Relaxed structures: In0.3125Al0.25Ga0.4375As0.4375P0.5625/Al0.1875Ga0.8125As on GaAs(001)

Each layer is strained to the substrate's lattice, and an alloy is one quasirandom cell.

Bulk In0.3125Al0.25Ga0.4375As0.4375P0.5625, strained in its (001) plane (4 Al, 7 As, 7 Ga, 5 In and 9 P atoms), relaxed in r2SCAN+rVV10:
32
Lattice="7.9917 0 0 0 7.9917 0 0 0 11.3735" pbc="T T T"
Al 0.001 4.105 0.657
Ga 3.994 4.057 0.716
Ga 7.987 7.871 0.746
Ga 3.999 7.905 0.798
As 1.99 4.113 2.076
As 6 4.116 2.075
P 1.985 7.868 2.101
P 6.006 7.867 2.097
In 1.975 1.968 3.542
In 6.011 1.962 3.53
Ga 2.011 6.021 3.578
Ga 5.981 6.031 3.57
P 7.985 5.925 4.856
P 4.003 6.011 4.939
P 7.983 2.084 5.078
As 3.999 1.975 5.169
Al 7.948 4.07 6.335
Al 4.041 4.109 6.389
In -0.001 7.931 6.394
Ga 3.996 7.868 6.44
As 1.982 4.125 7.732
P 6.011 4.131 7.734
P 2.081 7.872 7.821
P 5.909 7.875 7.821
In 2.016 1.976 9.216
In 5.978 2.015 9.182
Al 6.03 5.993 9.216
Ga 1.968 6.028 9.261
As 4.007 5.997 10.624
P 7.985 6.015 10.603
As 7.983 1.974 10.826
As 4.006 1.976 10.855

A superlattice of the two layers (9 Al, 34 As, 32 Ga, 7 In and 14 P atoms), relaxed in r2SCAN:
96
Lattice="7.9917 0 0 0 7.9917 0 0 0 34.0299" pbc="T T T"
Ga 3.994 4.021 0.628
Al 7.99 4.025 0.649
Ga 0.003 7.932 0.732
Ga 3.991 7.945 0.738
As 2.01 4.082 2.031
As 5.979 4.083 2.03
P 1.995 7.895 2.072
P 5.994 7.895 2.052
In 1.989 1.971 3.54
In 5.995 1.96 3.525
Ga 2.014 6.016 3.521
Ga 5.975 6.028 3.506
P 7.982 5.92 4.804
P 4.004 6.008 4.897
P 7.981 2.082 5.055
As 3.999 1.973 5.171
Al 7.947 4.073 6.303
Al 4.042 4.115 6.366
Ga 3.997 7.858 6.42
In 7.991 7.921 6.365
As 1.981 4.126 7.704
P 6.013 4.132 7.707
P 2.081 7.869 7.8
P 5.91 7.871 7.801
In 2.02 1.979 9.199
In 5.975 2.018 9.164
Ga 1.97 6.024 9.241
Al 6.029 5.988 9.194
As 4.01 5.987 10.609
P 7.984 6.012 10.572
As 7.983 1.977 10.808
As 4.008 1.985 10.851
Al 0.002 4.113 12.009
Ga 3.995 4.065 12.107
Ga 7.984 7.863 12.091
Ga 4.003 7.898 12.153
P 1.979 7.856 13.439
As 1.969 4.134 13.453
As 6.023 4.137 13.453
P 6.013 7.855 13.454
In 1.942 1.956 14.864
In 6.05 1.961 14.867
Ga 1.991 6.046 14.967
Ga 6.001 6.043 14.974
P 0.002 6.025 16.318
P 3.994 6.02 16.305
As 3.995 1.992 16.426
P 0.001 1.991 16.467
Ga 0.001 4.037 17.679
Ga 3.995 4.075 17.707
Ga 3.996 7.927 17.738
Al 0.001 7.972 17.711
As 1.993 4.029 19.117
As 5.999 4.029 19.115
As 1.991 7.965 19.135
As 6.001 7.965 19.134
Ga 2.002 2.004 20.514
Ga 5.99 2.004 20.513
Ga 1.992 5.993 20.569
Ga 6 5.993 20.568
As 0 2.001 21.942
As 3.996 2.002 21.945
As 0 5.993 21.989
As 3.996 5.991 21.974
Al 0 0.011 23.375
Ga 3.996 0.006 23.379
Al 0 3.986 23.377
Ga 3.996 3.991 23.381
As 1.996 0.003 24.796
As 5.995 0.003 24.796
As 1.997 3.992 24.794
As 5.995 3.992 24.794
Ga 2.002 2 26.215
Ga 5.989 2 26.215
Ga 2.002 5.989 26.215
Ga 5.99 5.989 26.214
As 0 1.999 27.627
As 3.996 2 27.631
As 0 5.99 27.635
As 3.996 5.989 27.64
Ga 3.996 0.005 29.045
Al 7.991 0.004 29.038
Ga -0.001 3.989 29.054
Ga 3.996 3.988 29.06
As 1.994 0.013 30.45
As 5.997 0.013 30.451
As 1.997 3.979 30.48
As 5.994 3.979 30.482
Ga 1.996 1.98 31.916
Ga 5.995 1.979 31.919
Ga 2 6.007 31.851
Ga 5.99 6.007 31.854
As 3.993 1.963 33.338
As 0.001 6.002 33.258
As 3.993 6.014 33.259
As 0.001 1.967 33.352
